Relaxed structures from a DFT study of these cases:
- bis(cyclopentadienyl)dimethylhafnium adsorbed on a full inhibitor layer of trimethoxy(propyl)silane (bound by Si(nPr)(OMe)3 + H* → SiC5H13O2* + CH4O; 2.5 per nm²) on amorphous HfO2 with 6.7 OH per nm²
- the reaction O-H* + HfCp2Me2 → O-Hf(C5H5)2Me* + CH4 (HfCp2Me2 = bis(cyclopentadienyl)dimethylhafnium) at a full inhibitor layer of trimethoxy(propyl)silane (bound by Si(nPr)(OMe)3 + H* → SiC5H13O2* + CH4O; 2.5 per nm²) on amorphous HfO2 with 6.7 OH per nm²
- the reaction O-H* + HfCp2Me2 → O-Hf(C5H5)Me2* + CpH (HfCp2Me2 = bis(cyclopentadienyl)dimethylhafnium) at a full inhibitor layer of trimethoxy(propyl)silane (bound by Si(nPr)(OMe)3 + H* → SiC5H13O2* + CH4O; 2.5 per nm²) on amorphous HfO2 with 6.7 OH per nm²
- bis(cyclopentadienyl)dimethylhafnium adsorbed on a full inhibitor layer of trimethoxy(propyl)silane (bound by Si(nPr)(OMe)3 + H* → SiC5H13O2* + CH4O; 2.5 per nm²), less one molecule per cell, on amorphous HfO2 with 6.7 OH per nm²
- the reaction O-H* + HfCp2Me2 → O-Hf(C5H5)2Me* + CH4 (HfCp2Me2 = bis(cyclopentadienyl)dimethylhafnium) at a full inhibitor layer of trimethoxy(propyl)silane (bound by Si(nPr)(OMe)3 + H* → SiC5H13O2* + CH4O; 2.5 per nm²), less one molecule per cell, on amorphous HfO2 with 6.7 OH per nm²
- the reaction O-[C5H13O2Si]* + HfCp2Me2 → O-Hf(C5H5)2Me* + [C5H13O2Si]Me* (HfCp2Me2 = bis(cyclopentadienyl)dimethylhafnium) at a full inhibitor layer of trimethoxy(propyl)silane (bound by Si(nPr)(OMe)3 + H* → SiC5H13O2* + CH4O; 2.5 per nm²), less one molecule per cell, on amorphous HfO2 with 6.7 OH per nm²
- the reaction O-H* + HfCp2Me2 → O-Hf(C5H5)Me2* + CpH (HfCp2Me2 = bis(cyclopentadienyl)dimethylhafnium) at a full inhibitor layer of trimethoxy(propyl)silane (bound by Si(nPr)(OMe)3 + H* → SiC5H13O2* + CH4O; 2.5 per nm²), less one molecule per cell, on amorphous HfO2 with 6.7 OH per nm²

They can include metastable forms and reference structures, such as a clean host or a free molecule. Learned potentials proposed many of the starting structures, and made any amorphous part.

A slab (C27H66Hf29O69Si3), relaxed in r2SCAN+rVV10 with the first 49 atoms held:
194
Lattice="11.0452 0 0 -0.3012 10.8186 0 0 0 35" pbc="T T F"
H 3.936 6.808 6
O 4.147 7.473 6.655
H 0.503 1.544 7.021
H 2.618 3.776 7.005
O 1.034 0.885 7.479
O 1.971 3.436 7.627
H 6.892 8.544 7.691
O 1.544 9.102 7.869
O 9.528 8.735 8.066
Hf 3.057 7.979 8.209
H 4.377 10.627 8.22
O 2.018 6.307 8.3
O 4.565 9.685 8.311
O 6.901 8.257 8.61
Hf -0.088 9.996 8.559
O 10.165 4.413 8.75
Hf 2.333 1.742 8.914
O 4.261 1.958 8.916
Hf 1.026 4.792 8.981
H 6.879 6.044 8.958
O 9.872 0.572 9.287
O 6.962 5.309 9.578
O 7.571 2.533 9.751
Hf 8.725 8.243 9.782
O 1.72 0.124 9.932
Hf 5.617 9.168 10.042
O 1.548 3.061 10.13
Hf 8.717 4.309 10.109
O 3.958 7.954 10.117
Hf 5.618 2.347 10.356
O 9.403 6.454 10.389
O 10.53 9.066 10.431
O 5.564 0.263 10.567
Hf 8.797 1.012 10.78
O 7.66 9.826 10.836
O 0.983 5.385 10.872
O 5.046 4.194 10.951
O 6.887 7.56 10.973
O 9.74 2.813 11.216
Hf 6.206 5.764 11.69
O 1.466 8.172 11.661
Hf 0.733 10.249 11.7
Hf -0.152 6.857 11.828
Hf 0.517 3.438 11.92
O 7.726 4.499 11.956
O 4.279 2.079 12.061
O 6.846 1.814 12.203
Hf 3.387 7.977 12.179
O 5.192 9.052 12.168
O 9.954 0.165 12.269
O 0.98 1.474 12.34
O 4.17 6.112 12.331
O 10.289 5.027 12.578
O 2.809 10.175 12.555
Hf 5.165 0.309 12.65
Hf 4.003 4.004 12.731
Hf 7.384 8.688 12.749
O 9.409 8.102 12.765
O 2.085 3.808 13.189
O 6.787 6.864 13.484
O 6.68 10.451 13.5
Hf 7.464 3.125 13.64
O 5.732 4.211 13.606
O 0.458 9.917 13.723
O 0.388 6.86 13.885
Hf 10.794 1.074 13.996
O -0.073 3.16 14.245
O 3.016 8.106 14.229
O 8.858 1.731 14.26
O 4.402 0.278 14.539
Hf 10.202 5.151 14.557
Hf 10.162 8.599 14.717
Hf 2.272 10.089 14.708
O 8.278 4.676 14.81
H 5.752 4.965 14.807
O 7.974 8.785 14.827
O 3.174 5.128 15.007
Hf 7.918 0.133 15.141
O 1.565 1.231 15.104
O 6.561 1.857 15.141
Hf 1.858 3.35 15.209
Hf 1.924 6.797 15.368
O 9.647 10.53 15.408
O 3.846 2.822 15.493
Hf 7.394 6.757 15.453
O 9.454 6.86 15.572
O 5.818 5.423 15.725
O 0.729 5.069 15.819
O 0.969 8.57 15.831
Hf 4.974 1.3 16.218
O 6.276 7.987 16.646
O 3.058 10.432 16.653
O 6.273 10.635 16.693
Hf 4.24 4.698 16.757
H 6.171 9.64 16.811
H 10.987 1.824 17.071
H 10.155 3.41 17.068
O 3.117 6.561 17.059
H 5.606 7.541 17.179
O 2.364 3.727 17.432
O 5.301 2.988 17.495
H 9.904 5.62 17.491
H 0.058 10.156 17.47
C 10.442 2.553 17.683
O 7.858 5.916 17.735
H 3.328 7.24 17.715
H 9.525 2.076 18.038
H 5.997 3.119 18.16
C 9.207 5.971 18.244
Si 2.996 10.262 18.24
O 5.263 5.608 18.328
H 0.415 8.771 18.45
O 4.444 0.624 18.531
H 9.466 7.003 18.498
C 0.197 9.844 18.506
O 3.571 8.791 18.717
H 9.1 9.649 18.746
O 0.167 2.943 18.81
Si 1.544 3.85 18.82
Si 6.732 5.523 18.927
H 1.482 0.867 19.014
H 9.305 5.343 19.13
O 1.151 5.427 19.119
C 1.39 10.614 19.091
C 9.954 10.074 19.28
H 10.064 0.323 19.413
O 7.04 3.949 19.362
H 6.252 0.301 19.461
H 5.849 8.273 19.597
H 7.573 8.487 19.608
C 5.281 0.758 19.671
H 5.409 1.819 19.886
H 8.923 3.317 19.994
H 4.478 3.925 19.97
H 3.713 7.186 19.968
C 3.256 8.177 19.968
H 2.766 2.185 20.139
H 2.175 8.067 20.083
C 6.742 8.097 20.202
H 1.488 10.404 20.165
C 2.474 3.225 20.315
H 0.121 6.762 20.28
H 9.995 9.619 20.276
C 7.904 3.441 20.371
C 0.611 5.79 20.377
C 6.946 6.595 20.429
H 4.834 0.272 20.544
H 7.534 2.464 20.686
C 3.707 4.029 20.734
H -0.132 5.067 20.738
H 3.471 5.098 20.758
H 3.657 8.756 20.804
H 7.915 6.431 20.915
H 1.752 3.198 21.144
H 1.398 5.875 21.137
H 6.196 6.233 21.148
H 0.058 1.591 21.171
H 7.925 4.095 21.248
H 6.538 9.929 21.376
C 6.646 8.852 21.521
H 8.969 0.078 21.747
H 2.416 0.876 21.942
C 10.532 1.622 22.088
H 4.508 2.541 22.103
C 4.267 3.608 22.087
H 5.786 8.507 22.103
H 7.537 8.682 22.129
H 5.177 4.158 22.338
C 9.39 0.842 22.38
H 10.036 8.739 22.409
H 1.756 9.059 22.377
C 2.385 0.381 22.901
H 3.539 3.789 22.884
C 1.911 9.817 23.13
C 10.757 2.488 23.191
H 0.502 3.219 23.274
C 10.019 8.99 23.476
C 8.918 1.212 23.658
H 8.968 8.979 23.787
Hf 0.159 0.166 24.004
H 10.528 8.176 24.003
H 8.083 0.766 24.178
C 2.494 1.021 24.162
C 9.758 2.232 24.158
H 2.648 2.076 24.326
C 1.919 9.602 24.527
H 1.772 8.654 25.022
H 9.668 2.71 25.122
C 2.404 0.027 25.163
C 10.63 0.097 26.168
H 2.438 0.194 26.228
H 9.541 0.06 26.278
H 10.742 10.016 26.638
H 10.979 0.95 26.761

A slab (C27H66Hf29O69Si3), relaxed in r2SCAN+rVV10 with the first 49 atoms held:
194
Lattice="11.0452 0 0 -0.3012 10.8186 0 0 0 35" pbc="T T F"
H 3.936 6.808 6
O 4.147 7.473 6.655
H 0.503 1.544 7.021
H 2.618 3.776 7.005
O 1.034 0.885 7.479
O 1.971 3.436 7.627
H 6.892 8.544 7.691
O 1.544 9.102 7.869
O 9.528 8.735 8.066
Hf 3.057 7.979 8.209
H 4.377 10.627 8.22
O 2.018 6.307 8.3
O 4.565 9.685 8.311
O 6.901 8.257 8.61
Hf -0.088 9.996 8.559
O 10.165 4.413 8.75
Hf 2.333 1.742 8.914
O 4.261 1.958 8.916
Hf 1.026 4.792 8.981
H 6.879 6.044 8.958
O 9.872 0.572 9.287
O 6.962 5.309 9.578
O 7.571 2.533 9.751
Hf 8.725 8.243 9.782
O 1.72 0.124 9.932
Hf 5.617 9.168 10.042
O 1.548 3.061 10.13
Hf 8.717 4.309 10.109
O 3.958 7.954 10.117
Hf 5.618 2.347 10.356
O 9.403 6.454 10.389
O 10.53 9.066 10.431
O 5.564 0.263 10.567
Hf 8.797 1.012 10.78
O 7.66 9.826 10.836
O 0.983 5.385 10.872
O 5.046 4.194 10.951
O 6.887 7.56 10.973
O 9.74 2.813 11.216
Hf 6.206 5.764 11.69
O 1.466 8.172 11.661
Hf 0.733 10.249 11.7
Hf -0.152 6.857 11.828
Hf 0.517 3.438 11.92
O 7.726 4.499 11.956
O 4.279 2.079 12.061
O 6.846 1.814 12.203
Hf 3.387 7.977 12.179
O 5.192 9.052 12.168
O 9.955 0.162 12.268
O 0.979 1.472 12.335
O 4.175 6.114 12.336
Hf 5.164 0.309 12.649
O 10.294 5.03 12.59
O 2.808 10.18 12.553
Hf 4.013 4.002 12.747
Hf 7.391 8.694 12.743
O 9.409 8.1 12.766
O 2.088 3.821 13.178
O 6.79 6.863 13.478
O 6.688 10.453 13.491
Hf 7.472 3.126 13.634
O 5.746 4.221 13.618
O 0.458 9.907 13.725
O 0.378 6.87 13.893
Hf 10.797 1.071 13.991
O -0.066 3.156 14.242
O 3.016 8.113 14.227
O 8.866 1.736 14.251
O 4.414 0.264 14.538
Hf 10.203 5.152 14.573
Hf 10.166 8.594 14.73
Hf 2.272 10.104 14.713
O 8.273 4.679 14.812
O 7.985 8.784 14.828
H 5.786 4.914 14.857
O 3.191 5.132 14.997
Hf 7.927 0.136 15.131
O 1.581 1.223 15.078
O 6.577 1.864 15.144
Hf 1.868 3.345 15.197
Hf 1.932 6.798 15.344
O 3.865 2.817 15.446
Hf 7.372 6.755 15.423
O 9.653 10.534 15.413
O 9.441 6.848 15.595
O 0.746 5.067 15.805
O 5.855 5.375 15.779
O 0.963 8.565 15.86
Hf 4.988 1.302 16.212
O 6.111 8.014 16.451
H 6.116 9.613 16.698
O 3.044 10.472 16.653
O 6.272 10.613 16.658
Hf 4.225 4.683 16.767
H 0.224 1.944 16.943
H 5.395 7.581 16.93
H 10.094 3.294 17.098
O 3.082 6.548 17.058
O 2.372 3.682 17.383
O 5.265 2.97 17.512
C 10.592 2.473 17.626
H 3.3 7.229 17.713
H 9.34 7.578 17.787
H -0.103 10.263 17.789
H 9.829 1.752 17.929
O 7.726 6.321 17.959
H 5.979 3.16 18.147
H 0.743 6.826 18.094
H 10.608 5.513 18.212
Si 3.019 10.257 18.236
H 7.818 8.379 18.259
O 5.143 5.586 18.39
C 8.442 7.492 18.397
O 4.554 0.524 18.532
O 3.495 8.741 18.674
O 0.226 2.928 18.779
Si 1.647 3.761 18.839
C 0.299 6.094 18.775
H 0.297 8.938 18.841
C 0.175 10.026 18.82
H 1.649 0.989 19.001
Si 6.606 5.626 19.018
O 7.069 4.043 19.207
C 1.492 10.736 19.16
O 1.304 5.281 19.355
H 8.728 7.401 19.445
H 9.136 4.21 19.452
H 9.138 10.036 19.484
H 5.954 10.626 19.462
C 5.459 0.536 19.629
H 10.829 6.625 19.577
H 5.888 1.536 19.706
H 3.559 2.528 19.654
H 8.444 2.597 19.666
H 10.329 0.714 19.82
C 8.28 3.66 19.848
C 10.109 10.444 19.779
C 3.092 8.149 19.914
H 3.542 7.157 19.964
H 2.005 8.046 19.957
H 5.685 8.265 20.037
C 2.757 3.068 20.17
H 1.704 10.637 20.235
H 4.937 0.309 20.563
H 3.771 4.934 20.587
H 2.203 2.315 20.742
C 6.646 6.427 20.697
H 7.279 8.495 20.709
C 6.352 7.929 20.838
H 3.433 8.741 20.765
H 10.319 10.105 20.799
H 8.215 3.83 20.927
C 3.364 4.084 21.142
H 5.864 5.866 21.23
H 7.574 6.181 21.226
H 5.301 3.154 21.394
H 10.485 7.916 21.421
H -0.141 5.264 21.517
H 2.567 4.483 21.775
H 2.096 6.594 21.778
C 4.459 3.478 22.011
C 10.037 7.229 22.123
C 10.263 5.83 22.179
C 5.747 8.273 22.195
H 4.795 7.76 22.345
H 5.571 9.347 22.303
H 1.382 9.098 22.484
H 4.091 2.606 22.559
H 4.845 4.195 22.741
C 2.189 7.033 22.759
H 6.413 7.96 23.001
C 1.804 8.347 23.135
C 9.487 5.314 23.245
C 9.151 7.575 23.165
H 8.807 8.57 23.403
H 9.446 4.281 23.553
C 2.695 6.388 23.91
C 8.809 6.389 23.857
H 3.046 5.369 23.962
Hf 0.235 6.779 24.252
C 2.079 8.506 24.512
H 0.799 4.013 24.749
H 8.162 6.324 24.718
C 2.619 7.294 24.99
H 1.881 9.387 25.102
C 0.493 4.859 25.375
H 10.288 9.048 25.71
H 10.594 4.573 25.852
H 2.892 7.084 26.013
C 10.528 8.01 25.964
H 1.246 4.96 26.163
H 9.614 7.568 26.376
H 0.224 8.046 26.769

A slab (C27H66Hf29O69Si3), relaxed in r2SCAN+rVV10 with the first 49 atoms held:
194
Lattice="11.0452 0 0 -0.3012 10.8186 0 0 0 35" pbc="T T F"
H 3.936 6.808 6
O 4.147 7.473 6.655
H 0.503 1.544 7.021
H 2.618 3.776 7.005
O 1.034 0.885 7.479
O 1.971 3.436 7.627
H 6.892 8.544 7.691
O 1.544 9.102 7.869
O 9.528 8.735 8.066
Hf 3.057 7.979 8.209
H 4.377 10.627 8.22
O 2.018 6.307 8.3
O 4.565 9.685 8.311
O 6.901 8.257 8.61
Hf -0.088 9.996 8.559
O 10.165 4.413 8.75
Hf 2.333 1.742 8.914
O 4.261 1.958 8.916
Hf 1.026 4.792 8.981
H 6.879 6.044 8.958
O 9.872 0.572 9.287
O 6.962 5.309 9.578
O 7.571 2.533 9.751
Hf 8.725 8.243 9.782
O 1.72 0.124 9.932
Hf 5.617 9.168 10.042
O 1.548 3.061 10.13
Hf 8.717 4.309 10.109
O 3.958 7.954 10.117
Hf 5.618 2.347 10.356
O 9.403 6.454 10.389
O 10.53 9.066 10.431
O 5.564 0.263 10.567
Hf 8.797 1.012 10.78
O 7.66 9.826 10.836
O 0.983 5.385 10.872
O 5.046 4.194 10.951
O 6.887 7.56 10.973
O 9.74 2.813 11.216
Hf 6.206 5.764 11.69
O 1.466 8.172 11.661
Hf 0.733 10.249 11.7
Hf -0.152 6.857 11.828
Hf 0.517 3.438 11.92
O 7.726 4.499 11.956
O 4.279 2.079 12.061
O 6.846 1.814 12.203
Hf 3.387 7.977 12.179
O 5.192 9.052 12.168
O 9.955 0.164 12.269
O 0.98 1.474 12.34
O 4.172 6.112 12.331
O 10.292 5.027 12.582
O 2.809 10.175 12.555
Hf 5.163 0.309 12.651
Hf 4.004 4.005 12.731
Hf 7.384 8.689 12.747
O 9.41 8.102 12.764
O 2.085 3.808 13.189
O 6.788 6.864 13.482
O 6.68 10.451 13.498
Hf 7.464 3.124 13.64
O 5.734 4.209 13.606
O 0.458 9.915 13.723
O 0.387 6.863 13.887
Hf 10.796 1.074 13.996
O -0.071 3.158 14.245
O 3.017 8.106 14.229
O 8.861 1.732 14.259
O 4.403 0.277 14.54
Hf 10.202 5.153 14.562
Hf 10.161 8.599 14.718
Hf 2.271 10.092 14.713
O 8.279 4.674 14.815
H 5.751 4.965 14.805
O 7.976 8.785 14.826
O 3.173 5.128 15.004
Hf 7.92 0.133 15.139
O 1.571 1.227 15.101
O 6.564 1.857 15.141
Hf 1.86 3.351 15.205
Hf 1.925 6.799 15.365
O 9.649 10.531 15.411
O 3.848 2.821 15.489
Hf 7.39 6.758 15.451
O 9.452 6.859 15.575
O 5.817 5.424 15.723
O 0.732 5.065 15.818
O 0.968 8.573 15.837
Hf 4.977 1.3 16.217
O 6.258 7.994 16.626
O 3.067 10.422 16.658
O 6.278 10.633 16.691
Hf 4.239 4.696 16.753
H 6.17 9.636 16.799
H 10.275 3.25 16.979
O 3.114 6.562 17.056
H 0.087 1.69 17.151
H 5.578 7.555 17.152
O 2.375 3.725 17.433
O 5.302 2.989 17.49
H 0.044 10.122 17.543
H 9.805 5.268 17.57
C 10.54 2.449 17.677
O 7.838 5.938 17.733
H 3.317 7.231 17.725
H 9.61 1.982 18.014
H 9.624 6.931 18.136
H 5.992 3.124 18.16
C 9.204 5.926 18.193
Si 3.023 10.251 18.245
O 5.248 5.611 18.329
O 4.472 0.614 18.528
H 0.428 8.76 18.544
C 0.217 9.835 18.581
O 3.599 8.783 18.727
O 0.188 2.945 18.811
Si 1.567 3.852 18.826
Si 6.717 5.527 18.924
H 9.117 9.713 18.885
H 1.52 0.866 19.015
O 1.165 5.427 19.12
C 1.428 10.615 19.112
H 9.254 5.571 19.222
H 6.315 0.314 19.391
O 7.022 3.952 19.352
H 7.673 8.36 19.393
C 10.003 10.093 19.398
H 10.157 0.345 19.565
C 5.341 0.741 19.645
H 5.951 8.358 19.611
H 5.451 1.8 19.882
H 8.974 3.408 19.85
H 4.497 3.957 20.008
H 3.754 7.18 19.979
C 3.311 8.178 19.991
H 2.793 2.189 20.131
H 2.233 8.087 20.144
C 6.89 8.111 20.114
H 1.557 10.433 20.188
C 2.497 3.227 20.321
C 7.97 3.441 20.281
H 0.157 6.782 20.272
C 0.6 5.787 20.366
C 6.949 6.611 20.417
H 10.053 9.611 20.38
H 4.936 0.221 20.519
H 7.677 2.424 20.55
H 10.856 5.089 20.676
C 3.724 4.019 20.775
H 3.746 8.754 20.814
H 3.479 5.084 20.854
H 7.891 6.386 20.932
H 1.771 3.183 21.146
H 6.154 6.34 21.127
H 7.073 10.027 21.144
H -0.034 1.918 21.222
H 7.992 4.038 21.198
H 1.359 5.819 21.157
C 7.053 8.958 21.369
H 7.986 8.707 21.884
H 2.277 0.975 21.992
C 10.381 2.015 22.094
H 4.552 2.47 22.055
C 4.282 3.53 22.107
H 6.237 8.777 22.075
H 9.334 0.049 22.168
H 0.3 9.711 22.326
H 5.176 4.085 22.401
C 9.488 1.03 22.589
H 10.841 4.064 22.837
C 2.087 0.45 22.915
C 10.269 3.153 22.925
H 3.541 3.638 22.905
C 0.901 10.173 23.095
C 8.817 1.57 23.71
C 9.307 2.875 23.923
C 2.677 0.74 24.167
H 8.085 1.06 24.317
Hf 0.216 1.295 24.319
H 3.384 1.53 24.364
C 0.94 9.801 24.457
H 1.796 3.671 24.611
H 9.026 3.533 24.731
H 0.361 9.018 24.921
C 1.847 10.661 25.118
C 1.172 3.075 25.287
H 0.411 3.752 25.69
H 9.323 10.44 25.974
C 10.222 0.524 26.144
H 1.816 2.765 26.117
H 2.069 10.653 26.174
H 9.541 1.281 26.548
H 10.948 0.277 26.925

A slab (C27H66Hf29O69Si3), relaxed in r2SCAN+rVV10 with the first 49 atoms held:
194
Lattice="11.0452 0 0 -0.3012 10.8186 0 0 0 35" pbc="T T F"
H 3.936 6.808 6
O 4.147 7.473 6.655
H 0.503 1.544 7.021
H 2.618 3.776 7.005
O 1.034 0.885 7.479
O 1.971 3.436 7.627
H 6.892 8.544 7.691
O 1.544 9.102 7.869
O 9.528 8.735 8.066
Hf 3.057 7.979 8.209
H 4.377 10.627 8.22
O 2.018 6.307 8.3
O 4.565 9.685 8.311
O 6.901 8.257 8.61
Hf -0.088 9.996 8.559
O 10.165 4.413 8.75
Hf 2.333 1.742 8.914
O 4.261 1.958 8.916
Hf 1.026 4.792 8.981
H 6.879 6.044 8.958
O 9.872 0.572 9.287
O 6.962 5.309 9.578
O 7.571 2.533 9.751
Hf 8.725 8.243 9.782
O 1.72 0.124 9.932
Hf 5.617 9.168 10.042
O 1.548 3.061 10.13
Hf 8.717 4.309 10.109
O 3.958 7.954 10.117
Hf 5.618 2.347 10.356
O 9.403 6.454 10.389
O 10.53 9.066 10.431
O 5.564 0.263 10.567
Hf 8.797 1.012 10.78
O 7.66 9.826 10.836
O 0.983 5.385 10.872
O 5.046 4.194 10.951
O 6.887 7.56 10.973
O 9.74 2.813 11.216
Hf 6.206 5.764 11.69
O 1.466 8.172 11.661
Hf 0.733 10.249 11.7
Hf -0.152 6.857 11.828
Hf 0.517 3.438 11.92
O 7.726 4.499 11.956
O 4.279 2.079 12.061
O 6.846 1.814 12.203
Hf 3.387 7.977 12.179
O 5.192 9.052 12.168
O 9.946 0.149 12.267
O 0.959 1.469 12.321
O 4.169 6.108 12.342
O 10.309 5.022 12.6
O 2.824 10.183 12.57
Hf 5.147 0.311 12.662
Hf 3.991 4.016 12.708
Hf 7.388 8.696 12.742
O 9.409 8.085 12.755
O 2.09 3.761 13.221
O 6.783 6.853 13.454
O 6.659 10.447 13.512
Hf 7.448 3.118 13.648
O 5.677 4.141 13.663
O 0.464 9.884 13.715
O 0.405 6.851 13.896
Hf 10.782 1.053 13.983
O 3.014 8.098 14.21
O 8.841 1.717 14.253
O 10.953 3.138 14.285
O 4.379 0.392 14.561
Hf 10.216 5.152 14.588
Hf 10.183 8.576 14.721
Hf 2.276 10.132 14.722
O 8.276 4.682 14.77
O 8 8.784 14.81
H 5.77 4.905 14.94
O 1.584 1.17 15.023
Hf 7.91 0.125 15.144
O 3.189 5.034 15.115
O 6.566 1.882 15.187
Hf 1.82 3.334 15.254
Hf 1.98 6.8 15.373
Hf 7.357 6.777 15.407
O 9.644 10.515 15.395
O 9.442 6.843 15.576
O 5.888 5.386 15.825
O 0.76 5.064 15.853
O 0.957 8.543 15.869
O 3.64 2.756 15.985
O 5.978 8.07 16.213
Hf 5.005 1.304 16.303
H 5.13 7.67 16.451
H 6.058 9.577 16.622
O 3.121 10.329 16.671
O 6.258 10.584 16.682
H 10.161 2.034 16.804
H 7.952 3.841 16.904
Hf 4.265 4.697 16.94
O 3.336 6.781 16.931
H 0.266 0.739 17.172
O 0.992 2.659 17.401
C 10.959 1.72 17.483
H 8.924 8.247 17.495
O 5.442 3.007 17.564
H 3.508 7.39 17.667
O 7.747 6.59 17.817
C 8.354 3.635 17.897
H 10.349 6.104 17.874
H 8.37 2.552 18.046
H 9.371 4.015 17.988
O 2.676 4.412 18.14
H 6.163 3.237 18.166
C 8.204 7.89 18.232
H 1.016 6.352 18.283
H 7.365 8.588 18.285
Si 3.181 10.158 18.255
H 0.326 8.897 18.433
O 4.476 0.666 18.508
H 10.557 1.683 18.5
O 5.309 5.616 18.48
Si 1.412 3.653 18.703
C 0.056 5.986 18.656
O 3.976 8.785 18.688
O 7.529 4.186 18.929
Si 6.829 5.685 18.922
H 1.418 0.377 18.974
O 0.152 4.629 19.063
H 8.71 7.826 19.192
C 1.682 10.325 19.309
C 0.764 9.11 19.414
H 10.816 6.581 19.526
H 6.195 0.299 19.579
C 5.263 0.86 19.677
H 1.348 8.223 19.675
H 5.467 1.923 19.781
H 2.627 2.025 19.97
H 4.243 7.227 19.981
C 4.133 8.311 20.025
H 7.769 1.764 20.151
H 10.083 10.178 20.177
C 1.829 2.718 20.253
H 2.031 10.595 20.316
H 5.036 8.742 20.466
C 10.732 9.345 20.461
H 4.722 0.519 20.565
H 1.005 2.109 20.64
C 7.027 6.393 20.635
H 6.89 7.48 20.585
H 10.102 8.469 20.626
H 9.193 6.318 20.746
H 3.276 8.573 20.651
H 3.136 4.306 20.929
C 8.358 1.395 20.974
H 6.178 6.02 21.221
H 9.721 3.107 21.33
H 6.623 3.621 21.254
C 2.368 3.652 21.356
H 0.757 5.12 21.36
C 8.329 6.076 21.373
H 0.136 9.605 21.424
H 7.208 10.192 21.397
H 8.391 4.998 21.543
C 8.209 0.158 21.646
C 9.396 2.112 21.601
H 5.192 2.845 21.929
H 2.883 3.043 22.109
C 1.306 4.489 22.062
C 6.19 3.217 22.17
H 8.394 7.897 22.542
H 0.576 3.852 22.567
C 9.177 0.109 22.682
C 9.908 1.315 22.651
C 8.44 6.814 22.701
H 1.759 5.132 22.82
H 6.035 4.058 22.864
H 4.543 0.722 23.237
H 9.377 6.588 23.215
H 10.701 1.593 23.329
Hf 7.527 1.848 23.328
H 7.619 6.538 23.367
H 9.033 10.105 23.364
H 6.144 9.711 23.727
H 9.246 4.046 23.754
C 5.319 0.794 23.984
C 6.021 10.655 24.237
C 8.652 3.437 24.443
C 5.518 1.882 24.867
H 4.925 2.784 24.899
H 7.961 4.108 24.965
H 9.345 3.047 25.197
C 7.152 0.337 25.27
C 6.641 1.594 25.669
H 7.71 10.656 25.693
H 7.056 2.231 26.434
